Relaxed point defects in Ac3CsS2Sb2 (R-3m)

Each is one defect in a periodic cell, named by the atoms that it adds and removes. Nearby atoms may have rearranged, and its site needn't be the most stable one. Unless it was free, the lattice is the bulk crystal's, which may come from another functional.

One S vacancy (Ac21Cs7S13Sb14, charge +2), relaxed in r2SCAN+rVV10:
55
Lattice="-11.6122 4.0226 0 -2.3224 12.0678 0 -2.3224 -1.3409 -15.8029" pbc="T T T"
Sb -7.026 1.371 -13.819
Sb -4.642 5.285 -13.819
Sb -9.229 5.404 -13.819
Sb -11.612 9.388 -13.774
Sb -13.936 5.325 -13.738
Sb -6.93 9.402 -13.738
Sb -13.968 13.431 -13.733
Ac -4.846 0.116 -11.891
Ac -11.402 4.145 -11.89
Ac -4.639 7.803 -11.894
Ac -6.964 4.021 -11.719
Ac -13.896 7.998 -11.737
Ac -9.264 8.101 -11.736
Ac -11.666 12.06 -11.739
S -9.312 2.702 -10.318
S -4.643 2.65 -10.317
S -11.578 6.678 -10.307
S -6.936 6.721 -10.318
S -13.968 10.714 -10.309
S -9.278 10.77 -10.307
Cs -6.964 1.357 -7.876
Cs -9.271 5.356 -7.874
Cs -4.657 5.356 -7.879
Cs -11.611 9.383 -7.883
Cs -2.321 1.473 -7.823
Cs -7.082 9.322 -7.823
Cs -13.817 13.334 -7.824
S -11.621 4.015 -5.513
S -6.961 4.025 -5.468
S -2.328 4.018 -5.482
S -4.643 8.046 -5.508
S -9.285 8.051 -5.477
S -11.612 12.066 -5.478
S -6.959 12.057 -5.502
Ac -4.636 10.718 -4.056
Ac -9.284 2.695 -4.046
Ac -4.647 2.675 -4.045
Ac -11.613 6.698 -4.048
Ac -6.962 6.699 -4.043
Ac -2.323 6.704 -4.045
Ac -9.286 10.731 -4.044
Sb -2.324 1.318 -2.01
Sb -9.3 5.378 -2.006
Sb -4.642 5.362 -1.993
Sb -11.615 9.385 -1.998
Sb -6.96 9.381 -1.998
Sb -2.301 9.393 -2.01
Sb -9.288 13.411 -1.994
Ac -2.316 3.986 -0.054
Ac -4.611 8.061 -0.052
Ac -11.61 4.022 -0.001
Ac -6.992 4.034 -0.05
Ac -9.295 8.066 -0.016
Ac -6.975 12.047 -0.017
Ac -11.591 12.064 -0.016

One Sb vacancy (Ac21Cs7S14Sb13, charge +1), loosely relaxed in r2SCAN+rVV10:
55
Lattice="-11.6122 4.0226 0 -2.3224 12.0678 0 -2.3224 -1.3409 -15.8029" pbc="T T T"
Ac -9.289 2.68 -15.799
Sb -6.956 1.31 -13.79
Sb -13.948 5.359 -13.798
Sb -9.266 5.374 -13.799
Sb -4.654 5.396 -13.799
Sb -11.589 9.398 -13.793
Sb -13.97 13.403 -13.794
Ac -11.61 4.019 -11.767
Ac -6.97 4.031 -11.762
Ac -13.929 8.045 -11.771
Ac -9.292 8.042 -11.762
Ac -11.604 12.077 -11.762
Ac -4.636 0.011 -11.75
Ac -4.632 8.037 -11.747
S -4.639 2.635 -10.353
S -11.563 6.737 -10.352
S -9.259 10.707 -10.358
S -9.288 2.69 -10.323
S -6.968 6.736 -10.347
S -4.666 10.711 -10.338
S -13.977 10.756 -10.338
Cs -2.31 1.335 -7.904
Cs -9.278 5.367 -7.902
Cs -4.657 5.361 -7.9
Cs -11.608 9.391 -7.903
Cs -6.969 9.381 -7.904
Cs -13.939 13.422 -7.894
Cs -9.296 13.399 -7.905
S -11.604 4.023 -5.485
S -6.975 4.021 -5.476
S -2.328 4.025 -5.477
S -9.288 8.041 -5.483
S -4.65 8.034 -5.484
S -11.616 12.074 -5.479
S -6.969 12.077 -5.493
Ac -4.647 10.729 -4.062
Ac -9.285 2.678 -4.044
Ac -4.645 2.686 -4.046
Ac -11.612 6.708 -4.048
Ac -6.973 6.705 -4.044
Ac -2.32 6.706 -4.05
Ac -9.289 10.723 -4.049
Sb -2.324 1.338 -2.004
Sb -9.317 5.348 -1.971
Sb -4.652 5.395 -1.981
Sb -11.609 9.381 -2.009
Sb -6.955 9.397 -2.011
Sb -2.332 9.398 -1.995
Sb -9.257 13.39 -1.984
Ac -2.319 4.021 -0.003
Ac -9.279 8.054 -0.004
Ac -4.641 8.065 -0.014
Ac -11.616 12.064 -0.009
Ac -6.944 12.051 -0.004
Ac -2.348 12.056 -0.01

One Sb vacancy (Ac21Cs7S14Sb13, charge +2, atomic moments summing to 0.2 μB), loosely relaxed in r2SCAN+rVV10:
55
Lattice="-11.6122 4.0226 0 -2.3224 12.0678 0 -2.3224 -1.3409 -15.8029" pbc="T T T"
Ac -9.289 2.681 -15.796
Sb -6.943 1.302 -13.798
Sb -13.964 5.331 -13.796
Sb -9.263 5.398 -13.797
Sb -4.665 5.408 -13.796
Sb -11.568 9.389 -13.794
Sb -13.977 13.407 -13.798
Ac -11.618 4.002 -11.766
Ac -6.983 4.042 -11.761
Ac -13.933 8.046 -11.779
Ac -11.585 12.08 -11.762
Ac -4.644 0.091 -11.7
Ac -9.361 8.008 -11.707
Ac -4.57 8.004 -11.706
S -6.966 6.752 -10.379
S -9.248 10.706 -10.378
S -4.682 10.707 -10.376
S -9.289 2.687 -10.335
S -4.636 2.669 -10.328
S -11.597 6.722 -10.333
S -13.949 10.734 -10.331
Cs -2.309 1.333 -7.885
Cs -9.273 5.357 -7.89
Cs -4.66 5.36 -7.882
Cs -11.608 9.398 -7.882
Cs -6.965 9.386 -7.894
Cs -13.936 13.427 -7.885
Cs -9.307 13.399 -7.888
S -11.606 4.025 -5.477
S -6.97 4.021 -5.468
S -2.326 4.019 -5.472
S -9.285 8.043 -5.475
S -4.645 8.039 -5.479
S -11.617 12.075 -5.47
S -6.972 12.069 -5.482
Ac -9.289 2.681 -4.055
Ac -4.643 2.677 -4.06
Ac -11.61 6.712 -4.055
Ac -6.966 6.706 -4.06
Ac -2.316 6.702 -4.056
Ac -9.293 10.721 -4.056
Ac -4.644 10.726 -4.062
Sb -2.322 1.332 -1.991
Sb -9.291 5.356 -1.989
Sb -4.651 5.37 -1.996
Sb -11.609 9.385 -2.005
Sb -6.956 9.393 -1.991
Sb -2.333 9.395 -1.986
Sb -9.277 13.406 -1.992
Ac -11.571 4.044 -0.068
Ac -4.645 7.995 -0.072
Ac -7.001 12.091 -0.064
Ac -2.311 4.02 -0.009
Ac -9.289 8.057 -0.008
Ac -11.621 12.06 -0.011

One Cs vacancy (Ac21Cs6S14Sb14, charge -1), relaxed in r2SCAN+rVV10:
55
Lattice="-11.6122 4.0226 0 -2.3224 12.0678 0 -2.3224 -1.3409 -15.8029" pbc="T T T"
Ac -11.609 6.699 -15.8
Sb -6.962 1.331 -13.802
Sb -13.939 5.367 -13.794
Sb -9.281 5.369 -13.804
Sb -4.638 5.364 -13.793
Sb -11.614 9.376 -13.793
Sb -6.967 9.386 -13.796
Sb -13.942 13.408 -13.803
Ac -11.6 4.026 -11.764
Ac -6.967 4.013 -11.761
Ac -11.62 12.071 -11.764
Ac -13.933 8.046 -11.746
Ac -9.271 8.055 -11.728
Ac -4.661 8.056 -11.73
Ac -6.965 12.046 -11.727
S -6.963 6.655 -10.38
S -9.33 10.751 -10.379
S -4.597 10.752 -10.382
S -9.286 2.679 -10.302
S -4.637 2.682 -10.309
S -11.607 6.705 -10.308
S -13.933 10.724 -10.307
Cs -2.381 1.249 -7.902
Cs -9.234 5.448 -7.907
Cs -4.693 5.459 -7.902
Cs -11.5 9.378 -7.901
Cs -9.24 13.313 -7.905
Cs -14.039 13.408 -7.906
S -11.612 4.018 -5.501
S -6.972 4.017 -5.503
S -2.325 4.022 -5.511
S -11.612 12.066 -5.504
S -9.335 8.016 -5.426
S -4.602 8.02 -5.428
S -6.969 12.115 -5.427
Ac -9.287 2.678 -4.063
Ac -6.967 6.722 -4.082
Ac -9.273 10.714 -4.08
Ac -4.663 10.713 -4.079
Ac -4.643 2.691 -4.048
Ac -11.624 6.698 -4.046
Ac -2.311 6.695 -4.046
Sb -2.33 1.333 -2.003
Sb -9.283 5.358 -2.016
Sb -4.649 5.371 -2.006
Sb -11.602 9.384 -2.003
Sb -6.966 9.382 -2.013
Sb -2.319 9.393 -2.016
Sb -9.293 13.404 -2.014
Ac -0.001 0.002 -0.008
Ac -6.966 4.021 -0.004
Ac -2.322 4.023 -0.001
Ac -4.635 8.048 -0.002
Ac -11.611 12.067 -0.002
Ac -6.974 12.06 -0.002

One Ac vacancy (Ac20Cs7S14Sb14, charge -3), relaxed in r2SCAN+rVV10:
55
Lattice="-11.6122 4.0226 0 -2.3224 12.0678 0 -2.3224 -1.3409 -15.8029" pbc="T T T"
Ac -9.286 2.686 -15.801
Sb -6.97 1.327 -13.774
Sb -13.941 5.355 -13.777
Sb -9.288 5.373 -13.774
Sb -4.651 5.371 -13.778
Sb -11.608 9.397 -13.775
Sb -6.963 9.383 -13.775
Sb -13.938 13.422 -13.775
Ac -6.964 4.024 -11.78
Ac -13.932 8.041 -11.759
Ac -11.619 12.071 -11.751
Ac -11.622 4.041 -11.748
Ac -9.284 8.055 -11.75
Ac -4.626 8.05 -11.746
Ac -6.972 12.052 -11.747
S -4.644 2.647 -10.337
S -9.313 2.707 -10.332
S -11.611 6.723 -10.285
S -6.933 6.72 -10.337
S -13.926 10.728 -10.283
S -9.297 10.723 -10.281
S -4.641 10.731 -10.284
Cs -7.156 1.438 -7.906
Cs -4.638 5.143 -7.909
Cs -9.107 5.483 -7.907
Cs -11.616 9.385 -7.857
Cs -2.312 1.193 -7.71
Cs -6.843 9.47 -7.71
Cs -14.069 13.474 -7.711
S -11.208 4.26 -5.708
S -4.644 7.578 -5.711
S -7.361 12.299 -5.708
S -2.292 3.974 -5.49
S -9.263 8.099 -5.488
S -11.669 12.065 -5.491
S -6.97 4.023 -5.435
Ac -4.64 2.622 -4.053
Ac -9.347 2.71 -4.053
Ac -6.913 6.742 -4.052
Ac -11.603 6.651 -4.046
Ac -2.372 6.726 -4.046
Ac -9.248 10.766 -4.046
Sb -2.314 1.365 -1.997
Sb -9.275 5.352 -1.979
Sb -4.658 5.357 -1.982
Sb -11.612 9.39 -2.011
Sb -6.993 9.384 -1.997
Sb -2.317 9.369 -2
Sb -9.289 13.43 -1.981
Ac -4.647 8.08 -0.075
Ac -2.349 12.047 -0.072
Ac -6.931 12.054 -0.077
Ac -2.315 4.012 -0.029
Ac -9.282 8.059 -0.027
Ac -11.626 12.073 -0.028

One interstitial Sb atom (Ac21Cs7S14Sb15, charge +1), loosely relaxed in r2SCAN+rVV10:
57
Lattice="-11.6122 4.0226 0 -2.3224 12.0678 0 -2.3224 -1.3409 -15.8029" pbc="T T T"
Sb -4.6 -0.124 -13.918
Sb -9.251 5.279 -13.813
Sb -4.636 5.304 -13.813
Sb -13.763 5.49 -13.787
Sb -7.074 9.074 -13.837
Sb -11.587 9.361 -13.802
Sb -13.961 13.376 -13.826
Sb -7.072 1.373 -13.74
Ac -11.574 3.965 -11.761
Ac -4.646 7.996 -11.774
Ac -6.961 4.043 -11.726
Ac -9.36 7.969 -11.726
Ac -13.924 8.063 -11.731
Ac -11.661 12.009 -11.743
Ac -7.013 12.086 -10.912
S -9.279 2.643 -10.325
S -11.64 6.641 -10.301
S -6.981 6.696 -10.319
S -13.97 10.719 -10.309
S -9.428 10.627 -10.157
S -4.576 10.645 -10.216
S -4.645 2.815 -10.128
Cs -9.287 5.312 -7.915
Cs -4.643 5.4 -7.871
Cs -11.673 9.317 -7.873
Cs -13.906 13.352 -7.892
Cs -2.222 1.348 -7.826
Cs -6.97 9.227 -7.837
Cs -9.408 13.422 -7.824
S -6.975 11.993 -5.571
S -11.582 3.973 -5.519
S -6.981 3.97 -5.518
S -2.323 3.98 -5.503
S -9.285 7.987 -5.517
S -4.629 7.991 -5.499
S -11.611 12.01 -5.498
Ac -4.652 2.604 -4.126
Ac -6.96 6.641 -4.101
Ac -2.312 6.646 -4.078
Ac -11.607 6.663 -4.089
Ac -9.284 10.674 -4.097
Ac -4.629 10.681 -4.115
Ac -11.614 14.696 -4.081
Sb -2.322 1.293 -2.151
Sb -9.279 5.323 -2.052
Sb -4.65 5.263 -2.078
Sb -6.936 9.323 -2.079
Sb -9.297 13.357 -2.052
Sb -11.584 9.347 -2.036
Sb -2.311 9.323 -2.049
Ac -7.007 3.977 -0.076
Ac -2.294 3.974 -0.104
Ac -4.621 7.895 -0.105
Ac -9.218 8.032 -0.075
Ac -6.988 11.99 -0.137
Ac -13.93 16.028 -0.134
Ac -11.605 12.014 -0.015

One interstitial Sb atom (Ac21Cs7S14Sb15, charge +3), relaxed in r2SCAN+rVV10:
57
Lattice="-11.6122 4.0226 0 -2.3224 12.0678 0 -2.3224 -1.3409 -15.8029" pbc="T T T"
Sb -4.637 8.045 -14.215
Sb -6.959 1.352 -13.8
Sb -9.305 5.317 -13.792
Sb -13.968 5.397 -13.801
Sb -11.566 9.403 -13.804
Sb -4.671 5.314 -13.678
Sb -7.006 9.4 -13.679
Sb -13.864 13.454 -13.7
Ac -4.63 0.108 -11.683
Ac -7.076 3.98 -11.671
Ac -11.643 4.089 -11.678
Ac -13.869 8.042 -11.689
Ac -9.34 7.987 -11.679
Ac -11.531 12.008 -11.688
Ac -4.654 8.04 -11.026
S -9.347 2.649 -10.32
S -4.638 2.744 -10.332
S -11.619 6.712 -10.258
S -9.236 10.7 -10.341
S -7.06 6.646 -10.196
S -13.841 10.691 -10.201
S -4.654 10.823 -10.201
Cs -2.333 1.382 -7.851
Cs -11.568 9.378 -7.851
Cs -9.293 13.409 -7.896
Cs -9.326 5.336 -7.845
Cs -4.642 5.269 -7.82
Cs -7.059 9.438 -7.821
Cs -13.852 13.459 -7.808
S -4.655 8.037 -5.551
S -11.615 4.041 -5.498
S -6.968 4.023 -5.511
S -2.311 4.023 -5.501
S -9.288 8.047 -5.491
S -11.587 12.07 -5.509
S -6.986 12.072 -5.51
Ac -9.293 2.69 -4.105
Ac -4.643 2.68 -4.131
Ac -11.606 6.707 -4.104
Ac -6.963 6.713 -4.124
Ac -2.317 6.715 -4.125
Ac -9.295 10.727 -4.099
Ac -4.649 10.719 -4.127
Sb -2.331 9.387 -2.152
Sb -2.343 1.359 -2.067
Sb -4.643 5.337 -2.068
Sb -6.99 9.409 -2.051
Sb -9.257 13.425 -2.055
Sb -9.249 5.389 -2.045
Sb -11.612 9.359 -2.047
Ac -11.593 4.119 -0.201
Ac -4.743 7.996 -0.198
Ac -11.533 12.024 -0.2
Ac -6.929 4.041 -0.095
Ac -2.323 3.994 -0.101
Ac -6.985 12.088 -0.095
Ac -9.29 8.052 -0.019

One interstitial Sb atom (Ac21Cs7S14Sb15, charge -1), loosely relaxed in r2SCAN+rVV10:
57
Lattice="-11.6122 4.0226 0 -2.3224 12.0678 0 -2.3224 -1.3409 -15.8029" pbc="T T T"
Sb -6.982 1.315 -13.869
Sb -4.625 5.303 -13.905
Sb -9.234 5.392 -13.905
Sb -11.605 9.384 -13.883
Sb -13.911 5.345 -13.836
Sb -6.935 9.387 -13.846
Sb -13.965 13.418 -13.803
Ac -6.955 3.983 -11.857
Ac -11.47 4.12 -11.863
Ac -4.665 7.877 -11.86
Ac -13.904 8.025 -11.833
Ac -9.257 8.082 -11.85
Ac -11.639 12.06 -11.822
Ac -4.702 0.037 -11.723
S -9.233 2.667 -10.378
S -4.636 2.871 -10.438
S -6.999 6.609 -10.425
S -11.517 6.765 -10.404
S -13.916 10.673 -10.371
S -9.462 10.662 -10.427
Sb -4.481 10.639 -10.031
S -6.383 11.717 -8.928
Cs -9.29 5.264 -7.956
Cs -9.087 13.316 -7.968
Cs -4.614 5.378 -7.95
Cs -11.558 9.396 -7.937
Cs -1.947 1.68 -7.836
Cs -7.066 8.874 -7.836
Cs -13.636 13.245 -7.818
S -11.548 3.999 -5.482
S -6.937 4.017 -5.538
S -9.331 7.983 -5.454
S -4.599 7.991 -5.48
S -11.532 12.022 -5.455
S -2.307 4.077 -5.449
S -6.97 12.069 -5.369
Ac -9.238 2.665 -4.072
Ac -4.624 2.664 -4.068
Ac -6.94 6.676 -4.058
Ac -4.629 10.711 -4.122
Ac -11.607 6.679 -4.036
Ac -2.286 6.708 -4.032
Ac -9.241 10.696 -4.044
Sb -2.288 9.408 -2.054
Sb -2.308 1.305 -2.044
Sb -9.268 5.345 -2.04
Sb -4.63 5.347 -2.029
Sb -11.597 9.369 -2.02
Sb -6.93 9.36 -2.044
Sb -9.27 13.402 -2.025
Ac -4.597 8.055 -0.066
Ac -11.598 4.022 -0.022
Ac -6.962 4.01 -0.039
Ac -2.309 3.971 -0.044
Ac -9.274 8.036 -0.044
Ac -6.946 12.039 -0.037
Ac -11.595 12.068 -0.044

One interstitial Sb atom (Ac21Cs7S14Sb15, charge +2, atomic moments summing to 0.5 μB), relaxed in r2SCAN+rVV10:
57
Lattice="-11.6122 4.0226 0 -2.3224 12.0678 0 -2.3224 -1.3409 -15.8029" pbc="T T T"
Sb -4.635 8.028 -14.044
Sb -6.945 1.333 -13.806
Sb -4.692 5.205 -13.761
Sb -13.945 5.368 -13.808
Sb -9.279 5.352 -13.799
Sb -11.607 9.406 -13.816
Sb -13.805 13.515 -13.755
Sb -7.068 9.458 -13.737
Ac -4.631 0.086 -11.707
Ac -7.05 3.988 -11.7
Ac -11.62 4.087 -11.708
Ac -13.893 8.034 -11.731
Ac -9.337 8.015 -11.72
Ac -11.548 12.031 -11.724
Ac -4.657 8.058 -10.974
S -9.329 2.658 -10.314
S -4.643 2.729 -10.325
S -11.623 6.723 -10.285
S -9.254 10.717 -10.334
S -7.081 6.646 -10.186
S -13.835 10.678 -10.207
S -4.642 10.855 -10.175
Cs -6.968 1.34 -7.901
Cs -2.326 1.399 -7.861
Cs -9.337 5.343 -7.859
Cs -11.567 9.374 -7.868
Cs -4.642 5.266 -7.825
Cs -7.065 9.438 -7.824
Cs -13.847 13.459 -7.816
S -4.655 8.032 -5.554
S -11.618 4.041 -5.499
S -6.968 4.023 -5.512
S -2.31 4.021 -5.497
S -9.288 8.043 -5.489
S -11.587 12.07 -5.51
S -6.986 12.072 -5.511
Ac -9.293 2.693 -4.097
Ac -4.643 2.678 -4.112
Ac -11.606 6.705 -4.086
Ac -6.962 6.709 -4.105
Ac -2.313 6.714 -4.116
Ac -9.295 10.728 -4.086
Ac -4.652 10.712 -4.12
Sb -2.337 1.33 -2.071
Sb -4.626 5.347 -2.067
Sb -2.327 9.389 -2.147
Sb -9.279 13.428 -2.055
Sb -9.258 5.383 -2.038
Sb -11.609 9.369 -2.043
Sb -6.985 9.399 -2.048
Ac -11.595 4.07 -0.156
Ac -4.7 8.015 -0.166
Ac -11.578 12.042 -0.161
Ac -2.311 3.958 -0.097
Ac -6.913 4.055 -0.087
Ac -7.009 12.087 -0.093
Ac -9.289 8.048 -0.013

One interstitial Cs atom (Ac21Cs8S14Sb14, charge +1), relaxed in r2SCAN+rVV10:
57
Lattice="-11.6122 4.0226 0 -2.3224 12.0678 0 -2.3224 -1.3409 -15.8029" pbc="T T T"
Sb -6.964 1.33 -13.816
Sb -9.274 5.34 -13.849
Sb -13.926 5.37 -13.811
Sb -4.652 5.366 -13.81
Sb -11.637 9.376 -13.849
Sb -6.957 9.41 -13.849
Sb -13.933 13.404 -13.819
Ac -9.286 8.042 -11.968
Ac -4.637 0.016 -11.796
Ac -11.584 4.03 -11.818
Ac -6.956 4.005 -11.797
Ac -13.95 8.045 -11.795
Ac -4.663 8.064 -11.816
Ac -11.613 12.039 -11.82
S -9.275 2.607 -10.387
S -11.612 6.71 -10.358
S -6.965 6.695 -10.361
S -9.277 10.728 -10.359
S -13.996 10.758 -10.382
S -4.583 10.775 -10.386
S -4.641 2.682 -10.317
Cs -9.279 8.046 -8.466
Cs -2.278 1.445 -7.913
Cs -4.755 5.345 -7.911
Cs -9.22 13.317 -7.914
Cs -13.932 13.401 -7.931
Cs -9.284 4.65 -7.804
Cs -12.23 9.724 -7.802
Cs -6.348 9.755 -7.802
S -11.649 3.998 -5.485
S -6.957 3.993 -5.469
S -2.35 4.022 -5.464
S -4.609 8.025 -5.484
S -11.619 12.1 -5.483
S -6.956 12.084 -5.466
S -9.292 8.035 -5.343
Ac -4.644 2.677 -4.023
Ac -11.634 6.691 -4.018
Ac -6.943 6.687 -4.022
Ac -2.327 6.706 -3.993
Ac -9.29 10.741 -4.021
Ac -4.639 10.728 -3.995
Ac -11.616 14.739 -4.001
Sb -2.323 1.339 -1.997
Sb -9.281 5.359 -2.02
Sb -4.64 5.355 -2
Sb -11.611 9.383 -2.011
Sb -6.967 9.379 -2.015
Sb -2.323 9.391 -2
Sb -9.297 13.403 -2.009
Ac -11.593 4.037 -0.013
Ac -6.964 4.002 -0.018
Ac -2.318 4.023 0
Ac -9.293 8.033 -0.034
Ac -4.639 8.043 -0.024
Ac -11.628 12.065 -0.014
Ac -6.974 12.069 -0.029

One interstitial Ac atom (Ac22Cs7S14Sb14, charge +3), loosely relaxed in r2SCAN+rVV10:
57
Lattice="-11.6122 4.0226 0 -2.3224 12.0678 0 -2.3224 -1.3409 -15.8029" pbc="T T T"
Ac -4.636 2.686 -15.793
Sb -9.271 5.287 -13.867
Sb -11.678 9.392 -13.867
Sb -6.917 9.446 -13.867
Sb -6.968 1.297 -13.776
Sb -13.898 5.386 -13.761
Sb -4.68 5.382 -13.762
Sb -13.931 13.404 -13.791
Ac -9.283 8.039 -12.223
Ac -4.579 0.034 -11.787
Ac -6.975 3.947 -11.79
Ac -11.555 3.997 -11.803
Ac -13.986 8.085 -11.786
Ac -4.651 8.104 -11.802
Ac -11.652 12.023 -11.809
S -9.271 2.58 -10.378
S -14.02 10.765 -10.376
S -4.572 10.789 -10.374
S -4.644 2.683 -10.318
S -11.411 6.825 -10.144
S -7.172 6.807 -10.146
S -9.278 10.483 -10.142
Ac -9.286 8.039 -8.676
Cs -2.287 1.457 -7.886
Cs -4.762 5.332 -7.883
Cs -9.209 13.312 -7.886
Cs -13.937 13.403 -7.898
Cs -9.283 4.589 -7.748
Cs -12.281 9.756 -7.745
Cs -6.308 9.779 -7.74
S -9.288 8.039 -5.804
S -11.654 4.002 -5.467
S -6.948 3.987 -5.454
S -4.598 8.027 -5.465
S -11.621 12.107 -5.466
S -2.357 4.025 -5.445
S -6.958 12.092 -5.448
Ac -6.896 6.667 -4.053
Ac -9.294 10.774 -4.053
Ac -4.643 2.677 -4.015
Ac -11.664 6.677 -4.05
Ac -2.322 6.713 -3.982
Ac -4.642 10.732 -3.987
Ac -11.619 14.741 -4
Sb -9.264 5.389 -2.062
Sb -2.306 1.358 -1.992
Sb -4.642 5.356 -1.99
Sb -11.596 9.367 -2.035
Sb -6.993 9.366 -2.048
Sb -2.329 9.411 -1.985
Sb -9.306 13.379 -2.013
Ac -9.297 8.027 -0.067
Ac -4.639 8.045 -0.051
Ac -6.969 12.073 -0.062
Ac -6.961 3.97 -0.046
Ac -11.56 4.07 -0.036
Ac -11.655 12.062 -0.034

S in place of one Cs atom (Ac21Cs6S15Sb14, charge -1), loosely relaxed in r2SCAN+rVV10:
56
Lattice="-11.6122 4.0226 0 -2.3224 12.0678 0 -2.3224 -1.3409 -15.8029" pbc="T T T"
Sb -6.956 1.325 -13.838
Sb -13.936 5.362 -13.82
Sb -9.271 5.359 -13.834
Sb -4.629 5.364 -13.821
Sb -11.617 9.364 -13.817
Sb -6.958 9.386 -13.828
Sb -13.931 13.402 -13.838
Ac -11.59 4.023 -11.794
Ac -6.957 4.006 -11.794
Ac -13.929 8.038 -11.77
Ac -9.26 8.052 -11.764
Ac -4.651 8.055 -11.756
Ac -6.958 12.043 -11.754
Ac -11.611 12.073 -11.794
S -6.955 6.648 -10.424
S -9.326 10.747 -10.423
S -4.588 10.752 -10.412
S -9.272 2.681 -10.328
S -4.632 2.678 -10.334
S -11.593 6.706 -10.337
S -13.921 10.722 -10.335
Cs -9.194 5.455 -7.964
Cs -11.507 9.403 -7.953
Cs -2.348 1.268 -7.926
Cs -4.687 5.479 -7.927
Cs -9.203 13.283 -7.932
Cs -14.009 13.42 -7.937
S -7.93 8.813 -6.173
S -11.624 4.005 -5.512
S -6.977 4.04 -5.542
S -2.318 4.009 -5.516
S -9.616 7.847 -5.459
S -4.485 8.008 -5.457
S -11.57 12.059 -5.534
S -6.899 12.205 -5.449
Ac -6.945 6.758 -4.15
Ac -9.285 2.677 -4.096
Ac -4.661 2.724 -4.066
Ac -2.265 6.681 -4.06
Ac -9.215 10.708 -4.148
Ac -4.669 10.683 -4.125
Ac -11.748 6.61 -3.96
Sb -9.272 5.353 -2.053
Sb -9.285 13.392 -2.052
Sb -2.37 1.303 -1.999
Sb -4.64 5.396 -2.037
Sb -11.572 9.365 -2.029
Sb -6.97 9.371 -2.028
Sb -2.308 9.392 -2.039
Ac -11.6 4.018 -0.03
Ac -6.953 4.018 -0.044
Ac -2.317 4.03 -0.024
Ac -9.279 8.021 -0.024
Ac -4.628 8.05 -0.029
Ac -6.991 12.044 -0.011
Ac -11.604 12.057 -0.038

S in place of one Cs atom (Ac21Cs6S15Sb14, charge -3), loosely relaxed in r2SCAN+rVV10:
56
Lattice="-11.6122 4.0226 0 -2.3224 12.0678 0 -2.3224 -1.3409 -15.8029" pbc="T T T"
Sb -6.924 1.32 -13.835
Sb -9.257 5.347 -13.831
Sb -13.909 5.354 -13.795
Sb -4.607 5.36 -13.808
Sb -11.603 9.341 -13.815
Sb -6.949 9.374 -13.801
Sb -13.926 13.379 -13.832
Ac -11.572 4.009 -11.794
Ac -6.945 3.989 -11.794
Ac -13.907 8.03 -11.76
Ac -4.644 8.041 -11.755
Ac -11.619 12.073 -11.814
Ac -9.251 8.045 -11.738
Ac -6.96 12.029 -11.732
S -9.355 10.754 -10.615
S -6.928 6.617 -10.409
S -4.558 10.729 -10.423
S -9.279 2.675 -10.342
S -4.605 2.687 -10.339
S -11.588 6.669 -10.339
S -13.929 10.719 -10.34
Cs -2.413 1.18 -7.901
Cs -4.67 5.448 -7.886
Cs -9.188 5.484 -7.908
Cs -11.504 9.324 -7.918
Cs -14.041 13.394 -7.901
Cs -9.215 13.358 -7.937
S -8.545 10.318 -7.211
S -11.583 3.973 -5.511
S -6.926 4.011 -5.489
S -2.303 4.03 -5.494
S -11.71 12.139 -5.523
S -4.563 7.98 -5.405
S -9.358 7.637 -5.304
S -6.639 12.32 -5.285
Ac -9.113 10.629 -4.566
Ac -9.247 2.655 -4.068
Ac -4.601 2.744 -3.979
Ac -11.655 6.63 -4
Ac -6.938 6.688 -4.049
Ac -2.247 6.691 -4.039
Ac -4.603 10.696 -4.044
Sb -11.542 9.369 -2.052
Sb -9.26 13.364 -2.056
Sb -9.264 5.309 -1.974
Sb -4.598 5.397 -1.95
Sb -6.955 9.374 -2.044
Sb -2.268 9.38 -1.988
Sb -2.31 1.303 -1.918
Ac -11.562 12.031 -0.056
Ac -6.934 3.98 -0.034
Ac -2.264 4.025 -0.019
Ac -9.264 8.019 -0.045
Ac -4.617 8.06 -0.011
Ac -6.975 12.035 -0.032
Ac -13.91 16.076 -0.004

S in place of one Ac atom (Ac20Cs7S15Sb14, charge +1), loosely relaxed in r2SCAN+rVV10:
56
Lattice="-11.6122 4.0226 0 -2.3224 12.0678 0 -2.3224 -1.3409 -15.8029" pbc="T T T"
Ac -13.901 2.693 -15.767
Ac -6.989 6.676 -15.791
Ac -9.293 10.733 -15.792
Ac -4.657 2.7 -15.745
Ac -11.636 6.702 -15.743
Ac -13.923 10.73 -15.747
Sb -6.971 1.325 -13.81
Sb -13.929 5.369 -13.803
Sb -9.298 5.375 -13.796
Sb -4.642 5.351 -13.807
Sb -11.623 9.405 -13.807
Sb -6.962 9.379 -13.835
Sb -13.931 13.416 -13.796
Ac -6.97 4.019 -11.766
Ac -11.626 4.037 -11.728
Ac -13.936 8.041 -11.727
Ac -9.28 8.054 -11.736
Ac -4.628 8.053 -11.738
Ac -6.977 12.046 -11.739
Ac -11.615 12.08 -11.736
S -4.645 2.641 -10.389
S -9.312 2.706 -10.381
S -6.936 6.718 -10.389
S -11.612 6.726 -10.331
S -13.924 10.731 -10.337
S -9.291 10.719 -10.331
S -4.65 10.725 -10.343
Cs -7.141 1.402 -7.989
Cs -4.623 5.178 -7.995
Cs -9.148 5.485 -7.993
Cs -11.613 9.398 -7.919
Cs -2.323 1.168 -7.767
Cs -6.822 9.482 -7.766
Cs -14.087 13.487 -7.769
S -11.242 4.258 -5.694
S -4.62 7.605 -5.702
S -7.368 12.28 -5.691
S -2.3 3.933 -5.496
S -6.964 4.019 -5.527
S -9.22 8.122 -5.5
S -11.71 12.096 -5.49
Ac -4.702 2.627 -4.17
Ac -9.301 2.769 -4.187
Ac -2.384 6.615 -4.171
Ac -11.489 6.703 -4.184
Ac -6.877 6.675 -4.18
Ac -9.334 10.825 -4.159
S -4.639 10.751 -2.51
Sb -2.279 1.262 -2.088
Sb -6.916 9.412 -2.104
Sb -2.422 9.443 -2.086
Sb -4.613 5.309 -2.006
Sb -9.249 5.43 -2.01
Sb -11.629 9.384 -2.005
Sb -9.358 13.417 -1.997
Ac -6.962 4.03 -0.006
